Relaxed structures: amorphous In50Si30Zn20 oxide

A learned potential made each cell by melting and quenching, and DFT then relaxed it at 0 K.

A cell of the glass, with its volume free (In20O62Si12Zn8), relaxed in r2SCAN+rVV10:
102
Lattice="10.8593 0 0 0 10.8593 0 0 0 10.8593" pbc="T T T"
Zn 0.778 0.586 0.058
O 4.814 0.801 0.058
In 9.123 2.211 0.066
O 7.554 0.744 0.438
O 3.983 8.694 0.462
In 1.227 4.169 0.744
O 5.357 3.388 0.764
O 8.092 8.784 0.997
In 7.168 4.633 1.114
Zn 4.142 4.785 1.314
O 10.114 0.878 1.427
O 2.565 5.957 1.443
O 2.127 0.201 1.571
In 9.651 7.596 1.565
O 0.353 9.007 1.576
In 4.032 1.601 1.747
O 2.733 3.245 1.893
Si 4.248 8.996 2.035
O 8.094 2.854 2.061
In 8.412 10.512 2.067
O 10.738 3.885 2.333
O 8.601 5.706 2.273
Si 1.486 9.791 2.366
O 5.63 5.418 2.514
O 4.679 10.473 2.496
O 5.47 8.075 2.579
O 2.744 8.667 2.703
O 0.034 6.429 2.865
Zn 10.702 1.866 2.975
Si 9.902 5.111 3.057
In 2.118 6.585 3.381
Si 5.667 6.721 3.446
O 7.063 0.722 3.467
Si 7.811 2.213 3.525
O 9.076 9.119 3.619
O 0.902 10.211 3.828
O 4.135 1.882 3.858
Zn 2.472 3.074 3.898
O 9.217 1.91 4.297
O 6.935 3.297 4.344
O 4.293 6.803 4.376
O 0.977 2.1 4.515
O 6.945 6.789 4.452
In 5.029 0.024 4.569
O 9.576 4.754 4.616
O 2.817 4.81 4.673
Zn 5.134 3.085 4.941
In 10.808 8.628 4.896
In 7.694 8.749 5.092
O 1.256 7.091 5.166
O 3.398 9.891 5.435
In 7.562 4.975 5.523
Si 3.953 5.645 5.54
In 1.682 0.311 5.58
O 5.299 4.794 5.775
O 5.98 9.442 5.773
In 10.29 3.019 5.852
O 9.255 7.734 5.983
O 5.401 1.731 6.4
O 2.768 1.745 6.57
Zn 1.337 5.825 6.63
O 0.619 9.669 6.569
O 8.305 3.359 6.785
O 3.342 6.429 6.797
O 8.651 0.049 6.95
In 4.315 8.605 6.965
O 0.796 4.063 7.095
O 0.098 1.381 7.223
In 7.322 1.587 7.291
Si 4.109 1.451 7.44
O 8.162 5.883 7.35
Si 9.104 7.179 7.505
O 4.368 10.78 7.86
O 10.622 6.683 8.03
Si 9.752 0.571 8.063
In 1.535 2.535 8.393
O 5.609 7.389 8.407
O 8.585 8.318 8.461
In 1.096 9.416 8.534
O 3.726 2.521 8.644
Zn 8.053 4.315 8.578
O 6.054 4.601 8.618
O 3.05 8.517 8.673
O 8.976 1.76 8.867
O 6.332 1.685 9.106
O 10.313 10.477 9.242
Si 5.574 6.009 9.277
O 2.02 0.272 9.44
Zn 5.165 3.237 9.708
Si 0.053 6.586 9.681
O 6.157 9.916 9.742
In 3.856 10.172 9.785
O 1.163 5.412 9.923
O 4.145 5.617 10.013
O 0.92 7.933 10.023
In 7.304 8.225 10.009
Si 6.328 0.568 10.288
O 0.609 2.574 10.363
O 8.392 4.019 10.401
In 2.818 7.103 10.382
O 6.591 6.33 10.563
O 9.616 6.569 10.591

A cell of the glass, with its volume free (In20O62Si12Zn8), relaxed in r2SCAN+rVV10:
102
Lattice="10.9841 0 0 0 10.9841 0 0 0 10.9841" pbc="T T T"
O 7.795 0.814 0.113
In 9.117 5.673 0.361
O 5.32 3.528 0.462
O 7.897 7.372 0.624
Si 2.317 0.237 0.716
O 0.643 3.829 0.739
O 10.749 6.74 0.72
Zn 1.437 5.707 0.774
In 9.692 0.502 0.909
O 2.376 7.588 0.972
O 0.807 10.665 1.025
In 0.386 8.62 1.053
O 9.271 9.429 1.631
In 4.249 7.197 1.705
Si 5.115 4.315 1.88
O 3.594 4.932 1.896
Si 8.089 8.356 1.916
O 8.884 4.447 2.004
O 5.894 5.796 1.982
O 2.938 0.527 2.195
O 6.559 8.842 2.204
O 9.942 1.576 2.639
In 10.671 3.521 2.663
O 0.983 5.45 2.941
O 5.693 0.163 3.007
O 4.125 8.821 3.033
O 5.753 3.488 3.096
O 8.476 7.338 3.131
O 1.642 2.673 3.186
In 7.54 5.446 3.175
O 0.781 8.256 3.211
Si 5.586 9.592 3.297
Zn 2.567 4.332 3.405
Si 2.36 1.26 3.522
Si 0.843 6.764 3.903
Zn 2.335 9.262 3.949
Zn 10.177 0.533 4.226
O 1.313 0.234 4.283
In 5.768 1.767 4.255
O 3.632 1.539 4.497
Zn 9.472 8.212 4.602
O 9.142 10.026 4.603
O 2.295 6.9 4.695
O 10.446 3.79 4.8
O 5.978 9.17 4.839
O 10.53 6.612 4.862
O 3.505 4.629 5.06
O 7.407 5.057 5.112
O 7.24 1.181 5.538
O 2.777 9.59 5.779
Zn 3.448 2.865 5.942
Si 2.99 5.97 5.87
Si 0.035 2.846 6.001
In 9.273 5.254 6.021
In 7.618 10.143 5.986
O 10.343 1.37 6.084
O 1.604 2.522 6.222
O 5.363 2.896 6.218
O 4.462 6.637 6.287
O 8.32 8.024 6.308
In 4.575 8.845 6.436
In 1.779 0.28 6.52
In 5.786 4.919 6.553
O 1.927 5.622 6.973
O 10.384 3.64 7.314
O 5.858 10.326 7.348
In 6.468 1.555 7.491
O 7.635 5.182 7.581
O 10.043 6.452 7.583
O 3.366 0.917 7.734
Si 9.203 7.845 7.657
O 10.317 9.029 7.715
O 8.253 0.296 7.9
O 0.592 0.186 8.29
In 9.799 1.627 8.329
O 4.582 4.305 8.355
O 3.845 8.649 8.386
In 0.577 5.186 8.484
O 7.855 2.833 8.756
In 3.479 2.607 8.898
O 8.21 8.068 8.929
Si 8.057 4.44 8.96
Si 0.01 9.8 8.98
In 4.494 10.497 9.133
O 1.484 3.287 9.168
O 5.328 1.524 9.375
O 9.565 4.715 9.561
In 7.799 10.245 9.641
In 2.769 7.71 9.819
O 0.962 8.815 9.813
O 1.92 5.852 9.858
In 6.55 7.448 10.023
O 9.841 10.257 10.039
Zn 5.061 4.928 10.054
O 7.124 5.214 10.093
O 6.038 9.439 10.191
O 10.489 1.923 10.33
Si 0.902 2.712 10.581
O 4.694 6.763 10.616
O 3.246 10.287 10.809
Zn 6.448 2.048 10.911
O 2.174 1.717 10.959

A cell of the glass, with its volume free (In20O62Si12Zn8), relaxed in r2SCAN+rVV10:
102
Lattice="10.8458 0 0 0 10.8458 0 0 0 10.8458" pbc="T T T"
Si 7.685 6.885 0.008
O 4.114 10.714 0.056
O 1.701 1.881 0.315
O 1.077 10.047 0.265
O 9.635 2.537 0.423
In 1.904 3.87 0.572
O 6.329 7.327 0.716
Si 2.666 7.3 0.833
In 5.138 9.036 0.935
O 2.971 5.695 1.005
O 1.057 7.522 1.033
Si 5.165 2.885 1.242
O 8.627 6.302 1.199
Zn 3.116 0.998 1.274
O 8.615 9.706 1.432
Zn 10.517 6.328 1.455
O 5.712 4.374 1.583
O 3.574 3.104 1.793
O 0.169 4.396 1.81
Si 9.906 3.147 1.919
O 5.792 1.632 1.977
O 3.3 8.272 2.003
In 1.272 9.398 2.305
In 7.219 5.383 2.489
O 8.503 3.579 2.642
O 5.669 9.649 2.81
O 2.406 0.216 2.854
In 3.97 5.133 2.851
O 10.625 2.134 2.988
Si 8.798 9.957 3.031
O 10.372 10.306 3.268
O 5.481 6.483 3.373
O 10.298 6.489 3.419
O 7.973 0.396 3.627
In 5.849 0.58 3.783
O 8.547 8.522 3.774
Zn 0.345 4.802 3.881
O 2.596 6.344 3.926
Zn 4.953 8.304 3.905
In 1.985 1.811 4.023
O 1.993 3.839 4.263
Si 9.081 7.072 4.315
O 1.066 8.647 4.314
O 4.165 1.725 4.446
In 8.958 2.242 4.444
O 7.869 5.953 4.356
O 4.824 4.33 4.695
Si 2.18 7.597 4.873
O 9.937 3.966 5.111
O 3.45 8.593 5.181
Si 4.841 2.85 5.415
In 0.047 10.174 5.437
O 6.448 2.47 5.516
In 6.023 6.119 5.491
O 6.249 8.199 5.507
O 9.544 7.126 5.845
O 5.486 10.645 5.844
O 1.757 0.682 5.898
O 9.577 0.914 5.9
In 2.768 4.945 5.905
O 1.54 6.781 6.129
In 3.46 10.267 6.526
O 4.274 6.145 6.626
Si 6.178 9.359 6.62
O 3.751 3.04 6.663
In 9.891 5.105 6.794
Zn 7.279 2.749 7.285
O 1.151 4.216 7.306
O 7.211 6.375 7.346
O 10.39 9.428 7.34
O 7.653 9.574 7.276
In 1.948 2.068 7.714
In 8.8 7.911 7.672
In 9.089 0.375 7.848
Zn 0.835 7.719 7.751
O 5.092 9.103 7.839
O 8.891 3.641 7.858
O 2.376 8.945 7.895
O 6.128 4.072 8.049
O 3.441 0.663 8.348
O 10.211 6.538 8.296
In 3.905 7.355 8.291
O 7.168 1.203 8.382
O 0.087 1.565 8.643
Si 6.57 5.532 8.582
Si 1.52 4.855 8.797
O 2.104 6.325 8.786
Zn 4.555 4.018 9.166
O 2.69 3.753 9.258
O 5.168 6.008 9.269
In 5.508 0.741 9.488
Zn 9.747 3.383 9.477
In 2.566 9.958 9.692
O 7.656 5.648 9.796
O 0.413 4.561 9.946
O 9.182 10.66 9.909
O 8.386 8.183 10.084
O 3.419 8.024 10.384
O 5.135 2.63 10.464
O 6.621 10.092 10.559
In 10.834 0.882 10.668
Si 8.172 9.716 10.725

A cell of the glass, with its volume free (In20O62Si12Zn8), relaxed in r2SCAN+rVV10:
102
Lattice="10.953 0 0 0 10.953 0 0 0 10.953" pbc="T T T"
O 5.709 2.161 0.125
O 1.133 4.673 0.24
In 5.725 5.881 0.385
O 9.814 6.117 0.425
O 5.231 8.09 0.388
In 7.718 10.787 0.401
Zn 0.306 10.092 0.647
O 8.2 1.941 0.893
O 3.101 1.69 1.088
Si 0.139 5.539 1.204
Si 3.257 0.041 1.269
In 8.678 7.759 1.341
O 0.309 2.007 1.614
O 4.513 4.622 1.552
O 7.017 6.521 1.877
O 0.969 6.729 1.938
O 1.821 10.545 1.914
In 2.977 5.995 1.976
O 7.513 9.566 2.022
In 4.722 2.584 2.098
O 10.253 9.111 2.062
O 4.516 10.606 2.178
In 5.517 8.764 2.345
In 9.444 2.532 2.467
O 10.484 4.636 2.462
O 6.337 1.862 3.107
O 3.985 7.443 3.09
In 1.493 1.406 3.249
Zn 9.015 10.116 3.27
O 2.022 4.581 3.371
Zn 7.754 5.552 3.365
O 8.98 7.314 3.418
Zn 0.059 7.825 3.351
O 8.092 3.723 3.585
O 3.359 2.181 3.717
O 9.439 0.902 3.762
Si 0.472 4.472 3.862
O 6.376 8.203 4.234
O 0.137 2.929 4.259
Si 6.815 2.866 4.264
Si 7.929 7.823 4.612
O 5.655 3.935 4.685
In 3.555 3.818 4.939
O 10.943 5.458 5.012
O 0.939 7.976 5.015
O 1.044 0.579 5.149
In 4.563 7.269 5.094
O 8.648 9.207 5.128
O 7.811 6.391 5.336
O 7.521 2.098 5.539
In 10.023 1.63 5.622
O 3.179 5.755 5.581
In 1.705 9.704 5.613
O 3.667 9.115 5.97
In 1.345 6.33 6.31
O 5.868 10.383 6.708
O 3.092 2.913 6.792
In 7.828 10.119 6.832
Zn 8.413 5.606 6.886
O 5.431 6.878 6.858
O 9.325 3.868 7.012
Si 4.474 9.816 7.236
O 9.048 0.739 7.32
O 0.298 2.336 7.27
In 7.281 2.742 7.444
O 6.778 4.731 7.603
O 1.193 10.041 7.632
O 3.708 0.201 7.82
In 1.919 1.186 7.867
Si 10.689 3.747 7.906
O 0.883 4.904 7.931
O 7.695 8.38 7.884
Si 5.584 5.776 7.977
Si 3.936 3.29 8.128
O 1.59 7.434 8.134
O 5.326 2.433 8.21
O 4.201 4.886 8.288
O 10.181 8.683 8.539
O 4.501 8.833 8.536
O 9.123 6.268 8.597
Si 0.834 8.805 8.644
Si 8.846 7.845 8.887
In 9.806 1.216 9.273
O 3.034 2.665 9.347
O 7.811 2.142 9.37
Zn 1.875 5.754 9.449
O 5.991 6.474 9.385
O 10.235 3.452 9.466
Zn 6.252 8.522 9.502
In 4.86 0.835 9.581
O 0.883 1.063 9.693
O 6.486 10.519 9.768
Zn 8.974 4.957 10.019
O 1.294 8.974 10.192
O 8.206 8.183 10.341
In 3.404 8.444 10.28
O 3.513 10.532 10.677
O 9.638 10.718 10.696
Si 7.212 2.719 10.794
O 3.081 6.461 10.765
In 1.485 2.595 10.936
O 7.332 4.327 10.856

A cell of the glass, with its volume free (In20O62Si12Zn8), relaxed in r2SCAN+rVV10:
102
Lattice="10.9831 0 0 0 10.9831 0 0 0 10.9831" pbc="T T T"
O 1.703 9.667 0.028
O 9.941 9.855 0.065
Zn 0.947 3.017 0.21
O 3.449 1.314 0.405
O 10.615 4.565 0.426
O 4.808 8.984 0.362
Si 9.39 5.617 0.475
In 7.597 10.12 0.471
O 2.546 3.978 0.647
O 7.804 5.194 0.638
O 4.938 5.58 0.615
O 0.55 1.297 1.005
O 8.659 0.91 1.069
In 1.356 5.735 1.107
O 0.276 7.735 1.067
O 7.272 8.126 1.19
In 2.231 0.021 1.656
O 6.032 2.92 1.659
In 3.953 2.94 1.819
O 2.993 6.883 1.814
Si 4.313 5.988 2.096
O 9.514 6.136 2.092
O 6.377 10.795 2.068
In 7.493 6.529 2.438
In 5.287 9.112 2.426
In 10.286 0.92 2.618
In 7.276 1.575 2.716
O 5.425 6.971 2.735
O 3.307 9.58 2.768
Zn 10.712 8.324 2.868
O 0.912 4.886 2.987
O 0.648 10.187 3.012
O 2.932 1.63 3.077
O 9.153 2.66 3.145
Zn 9.97 4.335 3.141
O 4.087 4.719 3.096
O 8.87 10.905 3.727
O 1.044 7.397 3.953
Si 0.911 5.833 4.33
O 7.349 6.419 4.453
O 9.427 8.383 4.51
O 6.098 8.878 4.465
In 2.16 9.225 4.473
Si 2.894 1.476 4.709
O 6.5 1.383 4.781
O 10.396 5.413 4.928
O 1.272 1.431 5.02
Si 9.266 9.935 4.953
O 3.555 0.05 5.147
Si 6.23 7.393 5.185
In 3.998 4.84 5.342
O 2.021 5.397 5.401
O 4.704 6.884 5.411
O 3.692 2.668 5.464
In 5.591 10.609 5.548
O 10.656 10.441 5.696
In 9.022 6.689 5.936
Zn 8.088 1.343 5.987
O 8.069 10.251 6.033
Si 0.166 0.951 6.122
O 9.863 1.968 6.114
Zn 5.548 2.5 6.232
O 5.777 4.336 6.186
O 2.295 8.601 6.364
O 6.975 7.414 6.655
Zn 10.037 3.932 6.755
O 8.522 4.945 6.944
In 3.846 7.681 7.201
O 0.858 3.541 7.279
O 5.532 9.58 7.311
Zn 1.625 5.393 7.391
O 6.682 1.457 7.455
O 0.872 0.931 7.591
Zn 6.764 5.181 7.565
O 3.496 5.537 7.653
O 9.329 7.911 7.728
In 7.695 9.199 7.779
O 10.948 5.993 7.924
Si 1.037 2.365 8.35
O 8.634 0.271 8.753
Si 10.277 7.126 8.805
O 3.847 0.535 8.853
Si 7.339 1.288 8.953
O 2.419 2.62 9.16
O 4.355 7.895 9.174
O 6.07 5.431 9.332
O 0.312 8.23 9.425
In 5.055 9.977 9.364
O 10.916 2.438 9.54
O 7.875 2.674 9.591
In 3.795 4.988 9.677
O 7.054 8.926 9.69
Si 3.685 1.773 9.832
O 4.736 3.051 9.862
O 6.397 0.521 10.052
O 9.417 6.571 10.126
O 2.196 6.259 10.197
In 9.902 0.894 10.374
In 6.188 7.201 10.489
In 6.559 3.745 10.759
In 3.03 8.022 10.888
Si 0.243 8.893 10.9

A cell of the glass, with its volume free (In20O62Si12Zn8), relaxed in r2SCAN+rVV10:
102
Lattice="11.0228 0 0 0 11.0228 0 0 0 11.0228" pbc="T T T"
In 5.172 6.945 0.128
O 9.64 7.057 0.112
O 1.2 10.789 0.057
O 8.988 0.251 0.329
In 7.225 9.967 0.482
O 10.737 2.798 0.635
O 5.294 8.981 0.639
O 7.651 2.609 1.097
In 4.144 10.652 1.297
O 0.007 9.109 1.357
O 5.145 2.946 1.539
O 2.793 4.044 1.479
O 6.062 0.459 1.578
Si 1.102 10.291 1.602
O 0.62 6.251 1.763
In 9.741 1.669 1.932
Si 6.427 2.01 1.989
In 2.635 6.121 1.958
O 4.661 6.501 2.119
O 8.113 8.923 2.126
In 10.01 7.538 2.195
O 2.519 9.821 2.243
Si 3.726 3.045 2.378
O 0.48 0.448 2.569
O 3.254 1.483 2.571
O 8.554 0.39 3.09
O 9.055 6.225 3.313
Si 8.414 9.851 3.409
O 6.601 2.153 3.603
O 9.681 2.818 3.721
O 4.001 3.764 3.823
O 9.856 9.278 3.916
O 2.793 6.531 4.025
In 1.873 0.84 4.122
O 6.71 5.33 4.127
In 4.926 6.55 4.198
Si 8.124 6.036 4.575
O 7.301 9.856 4.606
O 0.492 7.589 4.656
In 8.376 1.592 4.819
O 1.456 2.695 4.976
In 5.865 3.594 4.974
In 10.706 3.938 5.059
Si 10.9 9.039 5.14
Si 1.756 6.765 5.234
O 1.16 10.051 5.207
O 7.588 7.392 5.318
O 5.131 8.367 5.345
O 3.588 0.196 5.48
Si 6.702 8.709 5.617
O 9.008 5.218 5.675
In 2.938 3.909 5.845
O 1.224 5.303 5.758
O 4.636 5.27 5.907
O 9.76 0.591 6.021
O 7.441 2.86 6.134
O 4.511 2.554 6.322
In 2.953 9.444 6.362
O 2.505 7.469 6.47
O 10.04 8.764 6.464
Si 3.836 1.171 6.797
O 7.008 9.256 7.115
O 10.558 3.727 7.194
O 2.43 1.406 7.533
Zn 10.225 1.822 7.476
In 8.852 10.306 7.494
In 8.671 4.663 7.724
O 4.873 0.401 7.801
Zn 6.89 2.422 7.904
Zn 0.987 4.948 7.915
In 4.869 5.538 8.008
O 6.631 4.529 8.114
O 2.955 4.561 8.061
Zn 10.447 7.862 8.134
O 8.374 1.151 8.239
O 2.509 9.54 8.384
O 8.946 6.531 8.692
O 0.875 6.79 8.724
Zn 6.1 8.852 8.809
O 4.744 7.458 8.936
O 10.157 9.582 8.925
Zn 2.67 7.703 9.015
In 2.053 0.383 9.305
O 11.02 1.614 9.263
Si 5.264 0.668 9.396
O 5.766 2.203 9.506
O 8.614 3.527 9.552
O 6.434 10.622 9.632
O 0.718 4.31 9.84
Zn 8.902 1.668 10.038
O 7.648 8.426 10.025
Si 8.338 6.97 10.158
O 3.979 0.338 10.329
Si 0.572 2.729 10.332
In 3.055 4.18 10.276
O 4.94 4.937 10.253
O 2.161 2.321 10.387
In 6.805 3.944 10.499
In 0.48 6.201 10.722
Zn 10.332 10.032 10.694
O 7.189 6.042 10.849
O 2.694 6.458 10.775
